Relaxed crystal structures

Ti2Sb (I4/mmm), relaxed in r2SCAN:
{"group": "I4/mmm", "cell": {"a": 3.931, "c": 14.673}, "sites": [["Ti", "4c", 0, 0.5, 0], ["Ti", "4e", 0, 0, 0.3297], ["Sb", "4e", 0, 0, 0.1409]]}

Ti4Sb2N (I4/mmm), relaxed in r2SCAN:
{"group": "I4/mmm", "cell": {"a": 4.16, "c": 14.013}, "sites": [["Ti", "4c", 0, 0.5, 0], ["Ti", "4e", 0, 0, 0.3511], ["Sb", "4e", 0, 0, 0.1473], ["N", "2b", 0, 0, 0.5]]}

Ti2SbN (P63/mmc), relaxed in r2SCAN:
{"group": "P6_3/mmc", "cell": {"a": 3.254, "c": 12.647}, "sites": [["Ti", "4f", "1/3", "2/3", 0.0792], ["Sb", "2d", "1/3", "2/3", 0.75], ["N", "2a", 0, 0, 0]]}
